Relaxed structures from a DFT study of these cases:
- tricarbonyl(1,3-cyclohexadiene)ruthenium adsorbed on a full inhibitor layer of trimethoxy(propyl)silane (bound by Si(nPr)(OMe)3 + H* → SiC5H13O2* + CH4O; 2.8 per nm²) on amorphous SiO2 with 4.1 OH per nm²
- the reaction [C5H13O2Si]* + Ru(chd)(CO)3 → [C5H13O2Si]Ru(chd)(CO)2* + CO (Ru(chd)(CO)3 = tricarbonyl(1,3-cyclohexadiene)ruthenium) at a full inhibitor layer of trimethoxy(propyl)silane (bound by Si(nPr)(OMe)3 + H* → SiC5H13O2* + CH4O; 2.8 per nm²) on amorphous SiO2 with 4.1 OH per nm²
- the reaction Ru(chd)(CO)3 → Ru(chd)(CO)2* + CO (Ru(chd)(CO)3 = tricarbonyl(1,3-cyclohexadiene)ruthenium) at a full inhibitor layer of trimethoxy(propyl)silane (bound by Si(nPr)(OMe)3 + H* → SiC5H13O2* + CH4O; 2.8 per nm²) on amorphous SiO2 with 4.1 OH per nm²
- the reaction O-H* + Ru(chd)(CO)3 → O-Ru(CO)3(chd·H)* (Ru(chd)(CO)3 = tricarbonyl(1,3-cyclohexadiene)ruthenium) at a full inhibitor layer of trimethoxy(propyl)silane (bound by Si(nPr)(OMe)3 + H* → SiC5H13O2* + CH4O; 2.8 per nm²) on amorphous SiO2 with 4.1 OH per nm²
- tricarbonyl(1,3-cyclohexadiene)ruthenium adsorbed on a full inhibitor layer of trimethoxy(propyl)silane (bound by Si(nPr)(OMe)3 + H* → SiC5H13O2* + CH4O; 2.8 per nm²), less one molecule per cell, on amorphous SiO2 with 4.1 OH per nm²
- the reaction Ru(chd)(CO)3 → Ru(chd)(CO)2* + CO (Ru(chd)(CO)3 = tricarbonyl(1,3-cyclohexadiene)ruthenium) at a full inhibitor layer of trimethoxy(propyl)silane (bound by Si(nPr)(OMe)3 + H* → SiC5H13O2* + CH4O; 2.8 per nm²), less one molecule per cell, on amorphous SiO2 with 4.1 OH per nm²
- the reaction O-H* + Ru(chd)(CO)3 → O-Ru(CO)3(chd·H)* (Ru(chd)(CO)3 = tricarbonyl(1,3-cyclohexadiene)ruthenium) at a full inhibitor layer of trimethoxy(propyl)silane (bound by Si(nPr)(OMe)3 + H* → SiC5H13O2* + CH4O; 2.8 per nm²), less one molecule per cell, on amorphous SiO2 with 4.1 OH per nm²
- the reaction [C5H13O2Si]* + Ru(chd)(CO)3 → [C5H13O2Si]Ru(chd)(CO)2* + CO (Ru(chd)(CO)3 = tricarbonyl(1,3-cyclohexadiene)ruthenium) at a full inhibitor layer of trimethoxy(propyl)silane (bound by Si(nPr)(OMe)3 + H* → SiC5H13O2* + CH4O; 2.8 per nm²), less one molecule per cell, on amorphous SiO2 with 4.1 OH per nm²

They can include metastable forms and reference structures, such as a clean host or a free molecule. Learned potentials proposed many of the starting structures, and made any amorphous part.

A slab (C23H56O68RuSi32), relaxed in r2SCAN+rVV10 with the first 34 atoms held:
180
Lattice="12.0481 0 0 -0.1842 12.0409 0 0 0 32.5" pbc="T T F"
H 6.495 8.504 6
H 1.397 2.37 6.221
H 5.891 4.253 6.189
H 11.44 11.547 6.236
O 0.269 11.591 6.618
O 0.771 2.226 6.933
O 8.161 3.645 7.092
H 10.633 4.226 7.212
Si 6.606 3.958 7.436
Si 6.571 8.685 7.449
Si 0.771 0.764 7.654
O 7.192 10.182 7.744
H 2.94 4.14 7.884
Si 9.444 3.98 8.027
O 5.941 2.668 8.148
O 7.549 7.546 8.092
O 5.076 8.57 8.086
O 2.237 0.405 8.21
O 6.488 5.182 8.481
O 9.145 0.083 8.704
O 11.695 0.874 8.784
O 9.067 5.368 8.81
O 3.884 10.753 8.875
O 9.703 2.679 8.951
Si 7.654 6.183 8.968
Si 7.948 10.878 9.001
Si 3.326 0.06 9.347
Si 10.2 1.178 9.301
Si 4.285 9.267 9.312
O 8.806 9.659 9.647
O 2.968 8.441 9.835
O 6.863 11.426 10.101
O 5.329 9.28 10.562
O 2.308 11.819 10.685
Si 3.015 4.305 9.33
O 3.013 5.898 9.492
O 4.473 1.162 9.663
Si 5.363 2.514 9.663
O 4.379 3.742 9.991
O 1.791 3.605 10.133
O 7.313 6.462 10.523
Si 2.838 7.032 10.599
O 6.555 2.631 10.772
O 10.349 1.088 10.9
Si 9.206 9.477 11.213
O 1.399 6.789 11.32
O 10.684 10.026 11.475
O 11.744 3.275 11.566
O 4.117 7.057 11.613
Si 1.316 3.329 11.658
O 9.023 7.963 11.722
Si 7.116 11.472 11.72
O 9.065 3.158 11.838
Si 10.491 2.327 11.929
Si 4.97 8.419 11.923
O 7.965 0.856 12.023
Si 7.599 2.417 11.992
Si 7.67 7.098 11.963
Si 1.988 0.311 12.116
O 8.181 10.344 12.099
O 1.98 1.94 12.192
O 0.299 11.854 12.316
O 6.407 7.978 12.519
O 1.754 4.572 12.632
Si 1.205 6.106 12.794
Si 11.422 10.627 12.781
O 5.917 11.301 12.798
O 3.997 9.312 12.856
O 7.982 5.982 13.064
O 0.28 9.383 13.282
O 2.716 11.653 13.252
O 10.76 1.808 13.418
O 7.056 2.774 13.47
H 9.316 3.884 13.53
O 11.782 6.029 13.48
O 1.967 7.2 13.741
Si 3.338 10.326 13.939
O 10.377 11.26 13.859
Si 1.149 8.504 14.331
O 9.338 4.22 14.437
Si 5.927 11.325 14.449
Si 10.275 0.703 14.501
Si 8.617 5.668 14.524
O 8.727 1.046 14.805
H 0.874 2.805 14.77
H 4.684 7.943 14.75
Si 7.357 1.932 14.862
O 9.746 6.77 14.932
O 2.287 9.509 14.864
O 4.48 10.808 14.948
O 6.216 0.792 14.973
Si 11.338 6.494 15.005
H 2.334 1.821 15.08
O 7.011 10.318 15.095
O 0.09 7.878 15.372
H 9.655 9.372 15.363
C 1.679 2.6 15.482
H 2.262 3.513 15.617
O 7.484 5.583 15.675
C 4.939 7.592 15.748
H 4.809 6.511 15.778
O 11.096 0.856 15.859
H 7.086 6.45 15.946
H 7.225 3.841 16.038
O 7.217 2.874 16.146
O 11.74 5.392 16.113
O 6.305 7.878 16.051
Si 6.91 9.372 16.446
C 9.615 9.537 16.439
H 4.268 8.054 16.476
H 9.723 10.605 16.64
O 1.145 2.225 16.745
H 10.271 3.32 16.664
O 0.889 11.557 16.695
H 2.644 5.822 16.775
H 10.428 8.993 16.911
Si 0.229 0.895 16.98
O 8.394 9.048 16.985
H 9.02 4.482 17.159
H 2.357 10.234 17.209
H 4.817 10.181 17.415
H 2.822 11.937 17.384
C 9.766 3.775 17.515
C 2.005 11.219 17.513
H 9.15 0.379 17.737
Si 11.833 5.519 17.76
C 5.854 10.126 17.761
C 2.622 5.906 17.869
H 6.166 11.167 17.916
H 9.276 3.013 18.117
H 4.794 6.045 18.085
H 2.472 6.97 18.084
O 11.383 7.048 18.06
H 1.605 4.021 18.209
H 4.151 4.403 18.198
O 10.712 4.458 18.358
C 1.45 5.085 18.421
H 0.242 8.853 18.403
C 3.955 5.448 18.452
H 1.728 11.185 18.572
C 11.68 0.989 18.722
H 7.589 5.244 18.742
H 10.842 10.958 18.75
C 9.266 0.162 18.804
H 11.243 1.975 18.902
H 5.684 8.297 18.915
C 11.91 7.998 18.969
H 8.443 11.351 19.047
H 8.964 7.27 19.145
C 5.93 9.352 19.085
C 10.533 11.919 19.175
H 0.538 0.976 19.341
H 8.894 1.03 19.356
H 6.962 9.358 19.446
H 1.417 5.169 19.514
H 3.947 5.528 19.541
H 0.667 7.582 19.577
H 11.114 8.333 19.637
C 7.902 5.514 19.747
H 3.961 9.885 19.817
C 8.688 6.671 20.009
C 5.003 9.925 20.148
H 10.599 11.809 20.26
H 5.244 10.971 20.353
Ru 9.868 4.804 20.516
H 7.178 3.682 20.7
C 7.718 4.614 20.817
H 5.077 9.373 21.086
C 10.364 3.124 21.173
H 7.615 8.083 21.216
C 11.297 5.715 21.306
C 8.486 7.423 21.311
H 9.344 8.075 21.49
O 10.617 2.121 21.687
O 0.011 6.312 21.94
C 8.411 5.018 22.029
C 8.287 6.456 22.49
H 8.422 4.29 22.835
H 7.307 6.607 22.958
H 9.032 6.642 23.267
